Relaxed structures: F-43m ZnS(111)A on R-3 SbI3(0001)

4 cells of ZnS(111)A on 1 of SbI3(0001), with [1-10] along [1-210]; the film is strained by −2.1% and −2.1% in the plane and +1.5% along its normal. The learned potential PET-MAD placed the film on the substrate, for up to three pairs of terminations. DFT then relaxed up to 6 Å on each side of the interface, with the rest of the substrate held and the rest of the film rigid, and the same atoms of each slab alone.

The interface (18 I, 32 S, 6 Sb and 32 Zn atoms), relaxed in r2SCAN+rVV10:
88
Lattice="7.4315 0 0 -3.7157 6.4359 0 0 0 57.6" pbc="T T F"
I 1.218 2.159 7.094
I -2.451 4.308 7.093
I 1.245 6.409 7.094
Sb 0.004 4.295 8.836
Sb 0.005 0.001 8.875
I -1.205 2.13 10.62
I 2.479 4.321 10.618
I -1.262 6.42 10.624
I 4.919 0.023 13.959
I 1.276 2.164 13.959
I 4.952 4.249 13.959
Sb 3.716 2.145 15.702
Sb 0 4.291 15.763
I -1.237 2.187 17.505
I 2.44 4.271 17.505
I -1.203 6.413 17.505
I 4.913 4.21 20.607
I 1.213 1.996 21.11
I 1.206 6.434 21.055
Sb 3.717 6.169 22.195
Sb 3.503 2.534 23.886
I 1.448 4.351 24.799
I -0.577 1.291 24.997
I -2.234 4.514 25.072
S 3.157 0.761 25.335
Zn -0.469 1.09 27.543
Zn 1.432 4.327 27.494
Zn 3.265 1.121 27.567
Zn -2.293 4.341 27.705
S 5.115 0.011 28.386
S 1.395 0.064 28.434
S -0.411 3.249 28.381
S 3.259 3.254 28.387
Zn 1.401 0.027 30.738
Zn 5.124 0.012 30.701
Zn -0.437 3.247 30.704
Zn 3.267 3.237 30.719
S 1.41 2.174 31.549
S 5.133 2.164 31.526
S -0.451 5.387 31.543
S 3.261 5.38 31.546
Zn 1.411 2.167 33.859
Zn 5.127 2.167 33.859
Zn -0.447 5.384 33.859
Zn 3.269 5.384 33.859
S -0.447 1.094 34.685
S 3.269 1.094 34.685
S -2.305 4.312 34.685
S 1.411 4.312 34.685
Zn -0.447 1.094 37.005
Zn 3.269 1.094 37.005
Zn -2.305 4.312 37.005
Zn 1.411 4.312 37.005
S 1.411 0.021 37.831
S 5.127 0.021 37.831
S -0.447 3.239 37.831
S 3.269 3.239 37.831
Zn 1.411 0.021 40.151
Zn 5.127 0.021 40.151
Zn -0.447 3.239 40.151
Zn 3.269 3.239 40.151
S 1.411 2.167 40.977
S 5.127 2.167 40.977
S -0.447 5.384 40.977
S 3.269 5.384 40.977
Zn 1.411 2.167 43.297
Zn 5.127 2.167 43.297
Zn -0.447 5.384 43.297
Zn 3.269 5.384 43.297
S -0.447 1.094 44.123
S 3.269 1.094 44.123
S -2.305 4.312 44.123
S 1.411 4.312 44.123
Zn -0.45 1.113 46.442
Zn 3.266 1.095 46.439
Zn -2.289 4.303 46.442
Zn 1.394 4.304 46.442
S 1.394 0.013 47.275
S 5.139 0.014 47.276
S -0.447 3.24 47.251
S 3.267 3.257 47.276
Zn 1.766 0.229 49.537
Zn 4.769 0.23 49.54
Zn 3.268 2.831 49.539
Zn -0.446 3.243 49.586
S 1.373 2.19 50.512
S 5.166 2.191 50.513
S -0.449 5.342 50.515

The strained slab of F-43m ZnS(111)A alone (32 S and 32 Zn atoms), relaxed in r2SCAN+rVV10:
64
Lattice="7.4315 0 0 -3.7157 6.4359 0 0 0 38.4" pbc="T T F"
S 1.41 2.161 6.882
Zn -0.229 1.213 8.343
Zn 3.05 1.212 8.342
Zn 1.411 4.053 8.344
S 5.126 0.014 8.837
Zn -2.306 4.304 9.271
S 1.41 0.041 9.53
S -0.424 3.218 9.53
S 3.245 3.217 9.53
Zn 5.127 0.01 11.321
Zn -0.459 3.235 11.829
Zn 3.28 3.235 11.83
Zn -2.305 6.434 11.83
S 5.127 2.07 12.508
S -0.373 5.416 12.508
S 3.195 5.416 12.508
S 1.41 2.156 12.581
Zn 1.412 2.152 14.846
Zn 5.127 2.152 14.846
Zn -0.446 5.37 14.846
Zn 3.269 5.37 14.846
S -0.446 1.079 15.672
S 3.269 1.079 15.672
S -2.304 4.297 15.672
S 1.412 4.297 15.672
Zn -0.446 1.079 17.992
Zn 3.269 1.079 17.992
Zn -2.304 4.297 17.992
Zn 1.412 4.297 17.992
S 1.412 0.007 18.818
S 5.127 0.007 18.818
S -0.446 3.225 18.818
S 3.269 3.225 18.818
Zn 1.412 0.007 21.138
Zn 5.127 0.007 21.138
Zn -0.446 3.224 21.138
Zn 3.269 3.224 21.138
S 1.412 2.152 21.965
S 5.127 2.152 21.965
S -0.446 5.37 21.965
S 3.269 5.37 21.965
Zn 1.412 2.152 24.285
Zn 5.127 2.152 24.285
Zn -0.446 5.37 24.285
Zn 3.269 5.37 24.285
S -0.446 1.079 25.111
S 3.269 1.079 25.111
S -2.304 4.297 25.111
S 1.412 4.297 25.111
Zn -0.449 1.098 27.429
Zn 3.266 1.081 27.426
Zn -2.288 4.288 27.429
Zn 1.394 4.29 27.43
S -0.446 3.225 28.238
S 3.268 3.243 28.263
S -2.321 6.434 28.262
S 1.424 6.435 28.263
Zn 1.766 0.214 30.524
Zn 4.77 0.215 30.527
Zn 3.269 2.816 30.526
Zn -0.446 3.229 30.573
S 1.374 2.176 31.499
S 5.166 2.177 31.5
S -0.448 5.328 31.502

The interface (18 I, 32 S, 6 Sb and 32 Zn atoms), relaxed in r2SCAN+rVV10:
88
Lattice="7.4315 0 0 -3.7157 6.4359 0 0 0 57.6" pbc="T T F"
I 1.218 2.159 6.932
I -2.451 4.308 6.93
I 1.245 6.409 6.932
Sb 0.005 0.001 8.712
Sb 0.004 4.295 8.673
I -1.205 2.13 10.457
I 2.479 4.321 10.455
I -1.262 6.42 10.461
I 4.919 0.023 13.796
I 1.276 2.164 13.796
I 4.952 4.249 13.796
Sb 3.716 2.145 15.539
Sb 0 4.291 15.6
I -1.237 2.187 17.343
I 2.44 4.271 17.343
I -1.203 6.413 17.343
I 1.26 2.119 20.653
I 4.953 4.233 20.65
I 1.227 6.417 20.651
Sb 3.718 2.114 22.373
Sb 3.716 6.402 22.438
I 2.429 0 24.193
I 6.193 2.044 24.192
I 2.539 4.281 24.198
Zn 2.029 0.973 27.372
Zn 5.508 1.076 27.384
Zn 3.681 4.04 27.379
S 1.672 3.144 27.564
S -1.692 3.262 27.573
S 0.091 6.114 27.564
S 3.739 6.321 27.605
Zn 1.856 3.083 29.886
Zn 5.599 3.129 29.894
Zn 0.052 6.297 29.887
Zn 3.741 6.316 29.975
S 3.74 2.023 30.726
S 0.004 2.031 30.757
S 1.89 5.221 30.756
S -1.817 5.26 30.758
Zn 0.026 2.024 33.069
Zn 3.742 2.024 33.069
Zn -1.832 5.242 33.069
Zn 1.884 5.242 33.069
S 1.884 0.952 33.895
S 5.6 0.952 33.895
S 0.026 4.17 33.895
S 3.742 4.17 33.895
Zn 1.884 0.952 36.215
Zn 5.6 0.952 36.215
Zn 0.026 4.17 36.215
Zn 3.742 4.17 36.215
S 1.884 3.097 37.041
S 5.6 3.097 37.041
S 0.026 6.315 37.041
S 3.742 6.315 37.041
Zn 1.884 3.097 39.361
Zn 5.6 3.097 39.361
Zn 0.026 6.315 39.361
Zn 3.742 6.315 39.361
S 0.026 2.024 40.187
S 3.742 2.024 40.187
S -1.832 5.242 40.187
S 1.884 5.242 40.187
Zn 0.026 2.024 42.507
Zn 3.742 2.024 42.507
Zn -1.832 5.242 42.507
Zn 1.884 5.242 42.507
S 1.884 0.952 43.333
S 5.6 0.952 43.333
S 0.026 4.17 43.333
S 3.742 4.17 43.333
Zn 5.601 0.851 45.643
Zn 0.115 4.221 45.645
Zn 3.654 4.222 45.645
Zn 1.885 0.952 45.688
S 5.601 3.097 46.124
S 1.885 3.092 46.579
S 0.023 6.318 46.579
S 3.746 6.32 46.578
Zn 5.593 3.086 48.298
Zn 1.883 3.225 48.975
Zn 0.133 6.252 48.976
Zn 3.633 6.253 48.978
S -0.057 2.072 49.624
S 3.825 2.074 49.624
S -1.833 5.143 49.616
S 1.881 5.244 49.958
Zn 5.6 3.1 50.688

The strained slab of F-43m ZnS(111)A alone (32 S and 32 Zn atoms), relaxed in r2SCAN+rVV10:
64
Lattice="7.4315 0 0 -3.7157 6.4359 0 0 0 38.4" pbc="T T F"
Zn 2.003 1.021 7.582
Zn 5.478 1.019 7.581
Zn 3.74 4.029 7.581
S -1.656 3.197 7.693
S 1.705 3.198 7.691
S 0.025 6.109 7.689
S 3.741 6.314 7.751
Zn 1.873 3.099 10.01
Zn 5.616 3.1 10.011
Zn 0.029 6.293 10.008
Zn 3.745 6.31 10.12
S 0.028 2.028 10.891
S 3.744 2.018 10.861
S -1.822 5.233 10.891
S 1.879 5.232 10.89
Zn 0.03 2.016 13.2
Zn 3.746 2.016 13.2
Zn -1.828 5.234 13.2
Zn 1.888 5.234 13.2
S 1.888 0.943 14.026
S 5.604 0.943 14.026
S 0.03 4.161 14.026
S 3.746 4.161 14.026
Zn 1.888 0.943 16.346
Zn 5.604 0.943 16.346
Zn 0.03 4.161 16.346
Zn 3.746 4.161 16.346
S 1.888 3.089 17.172
S 5.604 3.089 17.172
S 0.03 6.307 17.172
S 3.746 6.307 17.172
Zn 1.888 3.089 19.492
Zn 5.604 3.089 19.492
Zn 0.03 6.307 19.492
Zn 3.746 6.307 19.492
S 0.03 2.016 20.318
S 3.746 2.016 20.318
S -1.828 5.234 20.318
S 1.888 5.234 20.318
Zn 0.03 2.016 22.638
Zn 3.746 2.016 22.638
Zn -1.828 5.234 22.638
Zn 1.888 5.234 22.638
S 1.888 0.943 23.464
S 5.604 0.943 23.464
S 0.03 4.161 23.464
S 3.746 4.161 23.464
Zn 5.605 0.842 25.774
Zn 1.889 0.944 25.819
Zn 0.119 4.213 25.775
Zn 3.658 4.214 25.775
S 5.605 3.089 26.255
S 1.889 3.084 26.71
S 0.027 6.31 26.71
S 3.75 6.311 26.709
Zn 5.598 3.078 28.429
Zn 1.887 3.216 29.105
Zn 0.137 6.244 29.106
Zn 3.637 6.245 29.109
S -1.829 5.134 29.747
S -0.053 2.064 29.755
S 3.829 2.066 29.755
S 1.885 5.236 30.089
Zn 5.604 3.092 30.819
